Relaxed structures from a DFT study of a vacancy of O at the head-to-tail 90° domain wall on (011) in polar orthorhombic (Pca21) HfO2

They can include metastable forms and reference structures, such as a clean host or a free molecule. Learned potentials proposed many of the starting structures, and made any amorphous part.

The defect with the wall at one place (Hf88O175, charge +2), relaxed in r2SCAN+rVV10:
263
Lattice="7.1141 5.2312 0 0 10.4624 0 3.5564 -0.0795 39.3342" pbc="T T T"
O 1.456 3.369 0.277
O 1.456 8.6 0.278
O 4.883 3.727 0.756
O 1.605 6.06 0.813
O 4.883 8.958 0.757
O 1.606 11.291 0.814
Hf 6.701 7.946 0.876
Hf 6.701 13.177 0.876
Hf 3.18 2.463 0.969
O 5.055 6.364 1.01
Hf 3.18 7.694 0.969
O 5.056 11.596 1.01
O 6.798 9.678 2.123
O 6.798 14.909 2.122
O 2.962 4.049 2.493
O 2.962 9.28 2.493
Hf 4.849 5.03 2.626
O 7.173 7.089 2.622
Hf 4.849 10.261 2.626
O 7.173 12.321 2.623
Hf 1.343 5.39 2.779
O 3.201 6.644 2.77
Hf 1.343 10.622 2.78
O 3.201 11.875 2.77
O 4.966 8.529 3.862
O 4.966 13.761 3.861
O 1.156 3.798 4.339
O 1.156 9.029 4.339
Hf 3.009 2.763 4.413
O 5.441 5.91 4.352
Hf 3.009 7.995 4.413
O 5.44 11.141 4.352
O 1.43 1.199 4.623
O 1.43 6.43 4.623
Hf 6.661 7.663 4.564
Hf 6.661 12.895 4.564
O 3.183 4.505 5.628
O 3.183 9.736 5.627
O 3.673 7.131 6.121
O 6.463 9.228 6.126
O 3.673 12.362 6.12
O 6.463 14.459 6.126
Hf 1.207 5.039 6.197
Hf 1.207 10.27 6.197
Hf 4.872 5.376 6.321
Hf 4.871 10.607 6.321
O 6.74 6.602 6.405
O 6.74 11.834 6.405
O 1.387 3.296 7.419
O 1.387 8.527 7.418
O 4.673 3.807 7.902
O 1.891 5.9 7.902
O 4.672 9.039 7.903
O 1.891 11.131 7.902
Hf 6.521 7.987 7.977
Hf 6.521 13.218 7.977
Hf 3.081 2.429 8.098
Hf 3.081 7.66 8.098
O 4.945 6.427 8.182
O 4.945 11.658 8.182
O 6.707 4.48 9.239
O 6.706 9.711 9.241
O 2.893 3.991 9.688
Hf 4.723 5.047 9.75
O 7.207 7.112 9.679
O 2.892 9.223 9.688
Hf 4.723 10.278 9.749
O 7.206 12.343 9.68
Hf 1.3 5.36 9.877
Hf 1.299 10.592 9.876
O 3.142 6.613 9.958
O 3.142 11.844 9.958
O 4.895 3.332 11.041
O 4.894 8.564 11.04
O 1.168 3.779 11.475
O 5.343 5.947 11.452
O 1.167 9.01 11.474
O 5.341 11.18 11.453
Hf 2.954 2.713 11.555
Hf 6.621 7.693 11.633
Hf 2.954 7.944 11.554
Hf 6.621 12.923 11.634
O 1.364 1.15 11.743
O 1.364 6.381 11.744
O 3.143 4.358 13.043
O 3.142 9.59 13.04
O 6.489 4.035 13.169
O 6.489 9.269 13.166
O 3.53 1.78 13.275
O 3.533 7.012 13.273
Hf 8.259 10.278 13.343
Hf 8.258 15.509 13.341
Hf 4.876 5.333 13.425
O 6.611 6.665 13.443
Hf 4.875 10.564 13.421
O 6.614 11.894 13.448
O 1.36 3.365 14.662
O 1.36 8.596 14.663
O 5.017 3.658 15.123
O 8.396 6.053 15.112
O 5.02 8.883 15.121
O 8.418 11.29 15.113
Hf 3.211 2.644 15.16
Hf 6.739 7.679 15.22
Hf 3.208 7.866 15.161
Hf 6.734 12.922 15.219
O 4.866 6.286 15.293
O 4.865 11.52 15.293
O 3.123 4.37 16.509
O 3.124 9.601 16.494
O 6.939 4.044 16.833
O 6.945 9.266 16.834
O 2.782 1.801 16.943
Hf 5.057 5.004 16.919
Hf 5.064 10.221 16.894
Hf 8.581 5.353 17.047
O 6.716 6.646 17.046
O 2.807 7.023 16.953
Hf 8.579 10.588 17.05
O 6.728 11.878 17.04
O 4.96 3.295 18.243
O 4.959 8.531 18.258
O 4.506 11.136 18.643
O 4.519 5.895 18.688
Hf 6.905 7.941 18.699
O 8.742 8.977 18.688
Hf 6.911 13.187 18.692
O 8.748 14.209 18.676
Hf 3.25 2.417 18.843
O 8.469 6.366 18.915
Hf 3.256 7.629 18.856
O 8.479 11.597 18.92
O 6.738 4.443 20.016
O 6.745 9.668 20.003
O 6.277 12.316 20.43
O 3.435 3.97 20.48
Hf 8.702 5.004 20.493
O 6.276 7.067 20.456
O 3.43 9.202 20.467
Hf 8.697 10.23 20.5
Hf 5.038 10.57 20.527
Hf 5.039 5.325 20.613
O 3.157 1.359 20.688
O 3.152 6.571 20.713
O 8.54 8.489 21.795
O 8.503 13.716 21.759
O 5.231 8.957 22.213
Hf 3.38 2.69 22.289
O 5.2 3.732 22.27
O 8.094 5.877 22.267
Hf 3.339 7.925 22.277
O 8.016 11.103 22.257
Hf 6.848 7.57 22.393
O 4.967 11.58 22.404
Hf 6.803 12.841 22.394
O 4.949 6.34 22.506
O 3.189 9.669 23.527
O 3.168 4.388 23.653
Hf 5.206 10.146 23.855
O 7.016 3.933 24.03
O 2.7 7.074 24.015
O 7.025 9.141 23.963
O 2.919 1.727 24.103
Hf 5.169 4.985 24.085
Hf 8.605 5.333 24.226
Hf 8.584 10.593 24.196
O 6.738 6.573 24.292
O 6.619 11.74 24.342
O 4.972 3.197 25.37
O 4.923 8.714 25.364
O 4.522 5.939 25.777
O 8.707 9.065 25.801
O 8.83 14.267 25.79
Hf 6.885 7.981 25.879
Hf 6.954 13.191 25.898
Hf 3.154 2.598 25.971
Hf 3.274 7.638 25.997
O 8.52 6.452 26.076
O 8.531 11.657 26.056
O 6.77 4.494 27.071
O 6.72 9.748 27.078
O 3.43 1.35 27.596
O 3.441 4.055 27.552
Hf 8.748 5.02 27.635
O 6.244 7.126 27.582
O 3.514 9.247 27.579
O 6.258 12.284 27.567
Hf 8.697 10.309 27.679
Hf 5.065 5.372 27.785
O 3.201 6.619 27.847
Hf 5.112 10.534 27.982
O 8.553 8.474 28.77
O 8.544 13.721 28.815
O 5.263 3.782 29.31
O 8.142 5.918 29.322
Hf 3.394 2.759 29.422
O 5.296 9.016 29.393
O 8.006 11.105 29.367
Hf 3.407 7.97 29.462
O 5.009 6.411 29.633
Hf 6.879 7.62 29.586
Hf 6.852 12.886 29.585
O 4.974 11.656 29.695
O 3.211 4.489 30.573
O 3.236 9.733 30.61
O 7.071 3.974 31.096
O 9.824 7.13 31.112
O 7.086 9.181 31.122
O 9.824 12.334 31.12
Hf 5.2 5.013 31.224
Hf 5.217 10.241 31.285
Hf 8.663 5.359 31.361
O 6.803 6.559 31.407
Hf 8.643 10.584 31.377
O 6.795 11.804 31.429
O 5.014 3.258 32.38
O 5.018 8.479 32.396
O 4.493 5.872 32.892
O 8.856 9.029 32.896
O 4.488 11.11 32.917
O 8.851 14.257 32.885
Hf 7.004 7.958 33.013
Hf 6.995 13.203 33.014
Hf 3.321 2.418 33.143
Hf 3.316 7.64 33.148
O 8.588 6.419 33.196
O 8.582 11.652 33.206
O 6.801 4.478 34.206
O 6.797 9.707 34.197
O 3.51 3.969 34.672
O 6.293 7.088 34.677
O 3.509 9.199 34.671
O 6.29 12.323 34.677
Hf 8.787 5.028 34.79
Hf 8.784 10.257 34.793
Hf 5.094 5.334 34.92
Hf 5.093 10.567 34.93
O 3.268 1.352 34.978
O 3.272 6.581 34.974
O 8.606 8.52 35.992
O 8.608 13.751 35.992
O 5.212 3.748 36.455
O 8.17 5.934 36.458
O 5.212 8.978 36.455
O 8.168 11.166 36.459
Hf 3.425 2.688 36.601
Hf 3.425 7.918 36.601
Hf 6.88 7.673 36.673
Hf 6.88 12.908 36.673
O 5.038 6.361 36.764
O 5.039 11.594 36.768
O 10.343 9.588 38.001
O 10.344 14.818 38
O 7.015 4.057 38.092
O 7.015 9.287 38.092
O 9.965 6.988 38.304
O 9.966 12.219 38.304
Hf 5.238 5.013 38.377
Hf 5.239 10.243 38.379
Hf 8.614 5.319 38.485
O 6.911 6.663 38.467
Hf 8.613 10.55 38.486
O 6.912 11.896 38.467

The defect with the wall at one place (Hf88O175, charge +2), relaxed in r2SCAN+rVV10:
263
Lattice="7.1141 5.2312 0 0 10.4624 0 3.5564 -0.0795 39.3342" pbc="T T T"
O 1.432 3.399 0.34
O 1.432 8.631 0.338
O 4.887 3.696 0.8
O 1.516 6.087 0.79
Hf 6.696 7.905 0.837
O 4.884 8.92 0.798
O 1.495 11.323 0.791
Hf 6.693 13.145 0.836
Hf 3.171 2.494 0.897
Hf 3.166 7.714 0.899
O 5.04 6.323 0.971
O 5.04 11.558 0.97
O 6.782 9.64 2.17
O 6.783 14.87 2.185
O 2.966 4.079 2.511
O 2.96 9.3 2.511
Hf 4.847 5.04 2.596
O 7.101 7.062 2.629
Hf 4.84 10.257 2.571
O 7.126 12.302 2.619
Hf 1.325 5.389 2.725
O 3.191 6.68 2.725
Hf 1.327 10.624 2.727
O 3.18 11.912 2.72
O 4.947 8.568 3.935
O 4.946 13.793 3.919
O 5.402 11.171 4.32
Hf 2.995 2.761 4.369
O 1.157 3.784 4.354
O 5.389 5.931 4.364
Hf 3 7.977 4.377
O 1.163 9.014 4.365
Hf 6.651 7.665 4.532
Hf 6.656 12.915 4.519
O 1.427 1.172 4.597
O 1.436 6.403 4.592
O 3.169 4.48 5.692
O 3.161 9.705 5.679
O 3.631 7.104 6.133
O 6.476 9.238 6.144
O 3.631 12.353 6.107
Hf 1.204 5.04 6.17
Hf 1.209 10.267 6.177
Hf 4.869 10.607 6.203
O 6.471 14.468 6.157
Hf 4.868 5.362 6.289
O 6.754 6.607 6.39
O 6.749 11.857 6.365
O 1.404 3.29 7.435
O 1.367 8.525 7.471
O 4.706 3.769 7.947
O 1.813 5.913 7.944
O 4.675 8.993 7.889
O 1.891 11.14 7.934
Hf 6.568 7.961 7.954
Hf 6.527 13.188 7.966
Hf 3.103 2.415 8.071
Hf 3.059 7.606 8.07
O 4.94 11.617 8.081
O 4.958 6.377 8.182
O 6.717 9.706 9.204
O 6.738 4.425 9.329
Hf 4.701 10.182 9.532
O 2.881 9.178 9.64
O 2.891 3.97 9.707
O 7.207 7.111 9.692
Hf 4.737 5.021 9.762
O 6.989 12.226 9.78
Hf 1.302 5.37 9.902
Hf 1.322 10.63 9.873
O 3.169 6.61 9.969
O 3.288 11.776 10.018
O 4.935 3.234 11.047
O 4.983 8.75 11.041
O 1.077 3.841 11.467
O 5.385 5.976 11.453
O 1.2 9.101 11.478
Hf 2.953 2.765 11.575
Hf 3.022 8.017 11.556
Hf 6.753 13.097 11.648
O 1.375 1.231 11.732
Hf 6.633 7.674 11.674
O 1.387 6.489 11.753
O 3.137 4.531 12.748
O 3.187 9.785 12.754
O 3.649 1.858 13.244
O 6.466 4.091 13.229
O 3.663 7.162 13.259
O 6.393 9.284 13.256
Hf 8.273 10.288 13.311
O 6.477 11.849 13.273
Hf 1.21 10.345 13.355
Hf 4.842 5.408 13.462
O 6.706 6.656 13.524
Hf 4.795 10.571 13.658
O 1.354 8.511 14.447
O 1.363 3.296 14.492
O 1.901 0.679 15.044
O 4.644 3.819 14.987
O 1.765 5.955 14.998
Hf 6.5 8.007 15.139
O 4.61 9.053 15.069
Hf 6.513 13.258 15.099
Hf 3.054 2.461 15.262
O 4.898 6.448 15.309
Hf 3.027 7.656 15.262
O 4.933 11.692 15.371
O 6.696 4.526 16.25
O 6.67 9.77 16.287
O 2.836 4.011 16.772
O 7.197 7.14 16.797
O 2.821 9.218 16.799
O 7.197 12.398 16.789
Hf 4.707 5.05 16.9
Hf 4.69 10.277 16.962
Hf 8.358 10.627 17.038
O 3.112 1.378 17.106
Hf 8.377 5.389 17.054
O 3.104 6.596 17.083
O 4.892 3.295 18.056
O 4.889 8.516 18.073
O 5.413 5.909 18.568
O 8.169 9.063 18.561
O 5.418 11.147 18.594
O 8.165 14.297 18.573
Hf 2.912 2.778 18.691
Hf 2.902 7.995 18.689
Hf 6.59 7.676 18.825
Hf 6.585 12.918 18.82
O 8.439 6.458 18.883
O 8.433 11.687 18.873
O 3.106 4.515 19.882
O 3.11 9.743 19.873
O 6.397 4.006 20.349
O 6.398 9.236 20.348
O 3.616 1.897 20.354
O 3.614 7.125 20.354
Hf 8.237 5.063 20.469
Hf 8.234 10.296 20.467
Hf 4.813 5.371 20.597
Hf 4.813 10.603 20.607
O 6.634 6.618 20.651
O 6.638 11.851 20.655
O 8.412 8.556 21.668
O 8.415 13.788 21.669
O 4.695 3.785 22.131
O 8.852 5.972 22.135
O 4.694 9.015 22.132
O 8.851 11.202 22.135
Hf 3.026 2.482 22.35
Hf 3.026 7.71 22.349
Hf 6.482 7.955 22.278
Hf 6.482 13.187 22.278
O 4.868 6.398 22.441
O 4.867 11.631 22.445
O 6.678 4.393 23.677
O 6.676 9.624 23.677
O 2.891 4.094 23.768
O 2.891 9.324 23.768
O 7.055 7.025 23.98
O 7.055 12.256 23.981
O 2.994 1.47 24.144
Hf 4.668 5.049 24.053
O 2.995 6.7 24.143
Hf 4.668 10.28 24.056
Hf 8.407 5.356 24.163
Hf 8.406 10.587 24.162
O 4.894 3.326 25.288
O 4.894 8.557 25.289
O 4.744 6.017 25.824
O 8.581 8.915 25.767
O 4.744 11.248 25.825
O 8.581 14.147 25.768
Hf 6.763 7.903 25.887
Hf 6.763 13.134 25.887
Hf 3.17 2.421 25.98
O 8.408 6.322 26.021
Hf 3.17 7.651 25.98
O 8.409 11.553 26.021
O 6.665 4.404 27.133
O 6.665 9.635 27.133
O 3.388 4.006 27.504
O 3.388 9.237 27.504
Hf 8.615 4.987 27.637
O 6.291 7.047 27.634
Hf 8.615 10.218 27.637
O 6.291 12.278 27.633
O 3.148 1.37 27.781
Hf 5.007 5.348 27.79
O 3.148 6.601 27.781
Hf 5.007 10.579 27.791
O 8.498 8.486 28.872
O 8.498 13.717 28.873
O 5.193 3.755 29.35
O 5.194 8.986 29.35
Hf 3.34 2.72 29.424
O 8.023 5.867 29.363
Hf 3.34 7.952 29.424
O 8.023 11.098 29.363
O 4.919 6.387 29.634
Hf 6.802 7.62 29.575
O 4.919 11.618 29.634
Hf 6.802 12.852 29.575
O 3.166 4.462 30.638
O 3.166 9.693 30.639
O 7 3.953 31.137
O 9.79 7.088 31.131
O 7 9.185 31.137
O 9.79 12.319 31.131
Hf 5.142 4.996 31.207
Hf 5.142 10.227 31.208
Hf 8.592 5.333 31.332
Hf 8.592 10.564 31.332
O 6.724 6.559 31.416
O 6.724 11.79 31.416
O 4.962 3.253 32.429
O 4.962 8.485 32.43
O 4.458 5.857 32.913
O 8.791 8.996 32.913
O 4.458 11.088 32.913
O 8.79 14.226 32.913
Hf 6.942 7.944 32.988
Hf 6.942 13.175 32.988
Hf 3.268 2.386 33.109
Hf 3.268 7.618 33.109
O 8.519 6.384 33.193
O 8.518 11.615 33.193
O 6.757 4.436 34.251
O 6.757 9.667 34.252
O 3.457 3.948 34.699
O 6.256 7.068 34.69
O 3.456 9.179 34.699
O 6.257 12.299 34.69
Hf 8.74 5.004 34.761
Hf 8.741 10.235 34.76
Hf 5.049 5.317 34.887
Hf 5.049 10.548 34.888
O 3.208 1.339 34.968
O 3.207 6.57 34.968
O 8.569 8.521 36.051
O 8.568 13.752 36.052
O 5.181 3.734 36.485
O 8.121 5.905 36.463
O 5.179 8.966 36.486
O 8.123 11.137 36.464
Hf 3.394 2.669 36.566
Hf 6.842 7.65 36.643
Hf 3.394 7.9 36.566
Hf 6.841 12.88 36.645
O 4.985 6.337 36.754
O 4.985 11.568 36.755
O 10.32 9.545 38.054
O 10.319 14.776 38.056
O 6.973 3.993 38.178
O 6.974 9.227 38.175
O 9.931 6.967 38.285
O 9.934 12.198 38.287
Hf 5.204 5.003 38.352
Hf 8.586 5.29 38.436
Hf 5.204 10.235 38.354
Hf 8.587 10.521 38.433
O 6.853 6.622 38.454
O 6.85 11.852 38.458

The defect with the wall at one place (Hf88O175, charge +2), relaxed in r2SCAN+rVV10:
263
Lattice="7.1141 5.2312 0 0 10.4624 0 3.5564 -0.0795 39.3342" pbc="T T T"
O 1.495 3.367 0.271
O 1.495 8.598 0.271
O 1.05 0.758 0.702
O 5.221 3.817 0.716
O 1.049 5.989 0.702
O 5.221 9.049 0.717
Hf 3.434 2.752 0.813
Hf 3.434 7.983 0.813
Hf 6.884 7.732 0.891
Hf 6.884 12.963 0.891
O 5.03 6.422 0.997
O 5.03 11.653 0.997
O 3.243 4.404 2.274
O 3.243 9.634 2.276
O 7.015 9.313 2.397
O 7.016 14.545 2.395
O 2.852 7.051 2.53
O 2.853 12.282 2.53
Hf 5.244 5.08 2.597
Hf 5.243 10.312 2.598
Hf 1.51 5.37 2.687
O 6.893 6.704 2.701
Hf 1.51 10.602 2.687
O 6.892 11.934 2.701
O 5.023 8.618 3.902
O 5.023 13.85 3.901
Hf 3.17 2.67 4.428
O 1.358 3.686 4.365
O 5.1 6.08 4.371
Hf 3.169 7.902 4.427
O 1.356 8.917 4.366
O 5.101 11.309 4.373
Hf 6.758 7.706 4.492
Hf 6.756 12.934 4.492
O 1.514 1.088 4.557
O 1.514 6.319 4.557
O 3.256 4.398 5.741
O 3.255 9.628 5.743
O 6.548 9.288 6.086
O 6.545 14.517 6.087
Hf 1.319 5.02 6.178
O 3.581 7.047 6.207
Hf 1.316 10.248 6.175
O 3.585 12.278 6.208
Hf 4.912 5.377 6.309
O 6.767 6.659 6.307
Hf 4.912 10.605 6.315
O 6.768 11.889 6.308
O 1.417 3.3 7.478
O 1.415 8.531 7.483
O 4.733 3.76 7.932
O 1.861 5.903 7.942
O 4.738 8.994 7.933
O 1.863 11.132 7.937
Hf 6.583 7.97 7.961
Hf 6.581 13.198 7.961
Hf 3.109 2.41 8.118
Hf 3.113 7.648 8.119
O 5.009 6.391 8.179
O 5.01 11.62 8.182
O 6.742 4.459 9.25
O 6.747 9.69 9.258
O 2.922 3.976 9.727
Hf 4.77 5.011 9.733
O 7.233 7.106 9.702
O 2.928 9.215 9.722
O 7.215 12.33 9.709
Hf 4.779 10.249 9.755
Hf 1.324 5.351 9.881
Hf 1.322 10.579 9.874
O 3.202 6.591 9.974
O 3.207 11.824 9.975
O 4.95 8.523 11.047
O 4.949 3.308 11.075
Hf 2.975 2.718 11.548
O 1.139 3.777 11.521
O 5.446 5.896 11.459
Hf 2.975 7.957 11.546
O 1.139 8.999 11.499
O 5.439 11.118 11.496
Hf 6.659 7.649 11.649
Hf 6.655 12.858 11.654
O 1.407 1.148 11.753
O 1.407 6.378 11.762
O 3.149 4.432 12.873
O 3.166 9.667 12.864
O 3.633 1.821 13.273
O 6.492 3.964 13.296
Hf 4.883 5.319 13.349
O 3.63 7.077 13.275
O 6.463 9.2 13.305
Hf 8.302 10.244 13.347
Hf 8.306 15.472 13.321
Hf 4.876 10.549 13.439
O 6.717 6.595 13.514
O 6.735 11.805 13.534
O 1.33 3.271 14.615
O 1.406 8.503 14.619
O 4.748 3.669 15.037
O 1.73 0.67 15.087
O 1.812 5.922 15.124
Hf 6.538 7.871 15.132
O 4.76 8.93 15.13
Hf 6.592 13.104 15.122
Hf 3.045 2.359 15.204
O 4.923 6.297 15.236
Hf 3.11 7.607 15.234
O 4.942 11.521 15.34
O 2.885 3.939 16.626
O 6.705 4.308 16.553
Hf 4.678 4.874 16.693
O 2.921 9.157 16.837
O 6.744 9.528 16.754
O 6.958 6.925 16.928
O 7.117 12.222 16.877
Hf 4.721 10.213 16.953
O 3.065 1.355 17.059
Hf 8.393 5.332 17.06
Hf 8.461 10.564 17.093
O 3.307 6.467 17.231
O 4.856 3.531 18.276
O 4.911 8.471 18.277
O 8.671 8.999 18.685
O 4.936 11.361 18.662
O 8.444 14.231 18.664
Hf 3.179 2.447 18.833
Hf 3.016 7.866 18.787
Hf 6.84 7.998 18.761
Hf 6.675 13.117 18.77
O 8.438 6.4 18.896
O 8.413 11.64 18.917
O 6.592 4.481 19.989
O 6.71 9.696 20.036
O 3.333 9.368 20.306
O 3.409 4.076 20.435
O 6.219 7.032 20.413
Hf 8.55 5.069 20.525
O 3.338 6.663 20.476
Hf 8.649 10.282 20.531
O 3.194 1.445 20.63
O 6.301 12.333 20.557
Hf 5.015 10.627 20.671
Hf 5.002 5.331 20.852
O 8.492 8.504 21.716
O 8.494 13.747 21.68
O 7.98 5.912 22.235
O 5.166 9.012 22.169
O 8.121 11.178 22.239
Hf 3.331 2.753 22.333
O 5.214 3.792 22.267
Hf 3.306 7.997 22.298
Hf 6.784 7.674 22.452
O 4.935 11.651 22.517
Hf 6.822 12.874 22.502
O 4.912 6.434 22.566
O 3.176 4.508 23.5
O 3.148 9.736 23.46
O 2.661 1.887 24.006
O 7.024 3.977 24.01
O 2.666 7.142 24.002
O 7.004 9.221 23.963
Hf 5.127 10.252 24.11
Hf 5.15 5.02 24.165
Hf 8.585 5.375 24.254
O 6.736 6.596 24.295
Hf 8.603 10.601 24.253
O 6.737 11.802 24.305
O 4.958 3.256 25.277
O 4.952 8.496 25.258
O 4.432 5.889 25.806
O 8.799 9.038 25.776
O 4.429 11.111 25.783
O 8.81 14.278 25.787
Hf 6.933 7.988 25.895
Hf 6.946 13.212 25.907
Hf 3.258 2.411 26.031
Hf 3.263 7.653 26.031
O 8.519 6.432 26.088
O 8.532 11.664 26.085
O 6.735 4.518 27.035
O 6.738 9.751 27.034
O 3.478 3.965 27.566
O 6.223 7.125 27.568
O 3.48 9.197 27.569
O 6.225 12.351 27.572
Hf 8.728 5.024 27.676
Hf 8.728 10.254 27.676
Hf 5.048 5.364 27.815
Hf 5.049 10.593 27.805
O 3.195 1.345 27.867
O 3.193 6.577 27.875
O 8.525 8.489 28.82
O 8.522 13.72 28.819
O 5.268 3.805 29.349
O 5.268 9.038 29.348
O 8.008 5.878 29.352
O 8.008 11.107 29.352
Hf 3.402 2.747 29.454
Hf 3.402 7.978 29.455
Hf 6.838 7.638 29.583
O 4.98 11.654 29.649
Hf 6.837 12.867 29.584
O 4.982 6.425 29.653
O 3.2 4.507 30.606
O 3.198 9.739 30.606
O 7.054 3.956 31.133
O 9.797 7.117 31.132
O 7.053 9.187 31.133
O 9.796 12.348 31.133
Hf 5.192 5.016 31.232
Hf 5.191 10.248 31.229
Hf 8.623 5.356 31.358
O 6.767 6.57 31.43
Hf 8.624 10.586 31.358
O 6.766 11.8 31.43
O 4.986 3.254 32.392
O 4.986 8.486 32.391
O 4.473 5.87 32.915
O 8.839 9.027 32.914
O 4.473 11.102 32.915
O 8.839 14.258 32.914
Hf 6.977 7.968 33.008
Hf 6.977 13.199 33.008
Hf 3.297 2.398 33.134
Hf 3.297 7.63 33.134
O 8.554 6.412 33.209
O 8.554 11.643 33.209
O 6.775 4.491 34.18
O 6.775 9.723 34.181
O 3.507 3.953 34.7
O 6.266 7.105 34.696
O 3.507 9.184 34.7
O 6.266 12.336 34.696
Hf 8.764 5.012 34.783
Hf 8.764 10.243 34.783
Hf 5.084 5.347 34.909
Hf 5.084 10.578 34.908
O 3.226 1.335 34.987
O 3.226 6.567 34.988
O 8.566 8.489 35.976
O 8.566 13.72 35.976
O 5.288 3.781 36.477
O 8.059 5.865 36.478
O 5.288 9.012 36.477
O 8.059 11.097 36.479
Hf 3.436 2.723 36.563
Hf 3.436 7.954 36.563
Hf 6.874 7.627 36.688
Hf 6.874 12.858 36.688
O 5.013 1.167 36.767
O 5.013 6.398 36.768
O 10.358 9.682 37.806
O 10.358 14.913 37.806
O 7.062 3.952 38.263
Hf 5.229 5.011 38.339
O 9.853 7.079 38.258
O 7.062 9.183 38.263
Hf 5.229 10.242 38.339
O 9.853 12.31 38.258
Hf 8.651 5.324 38.466
O 6.814 6.572 38.542
Hf 8.651 10.555 38.467
O 6.814 11.804 38.541
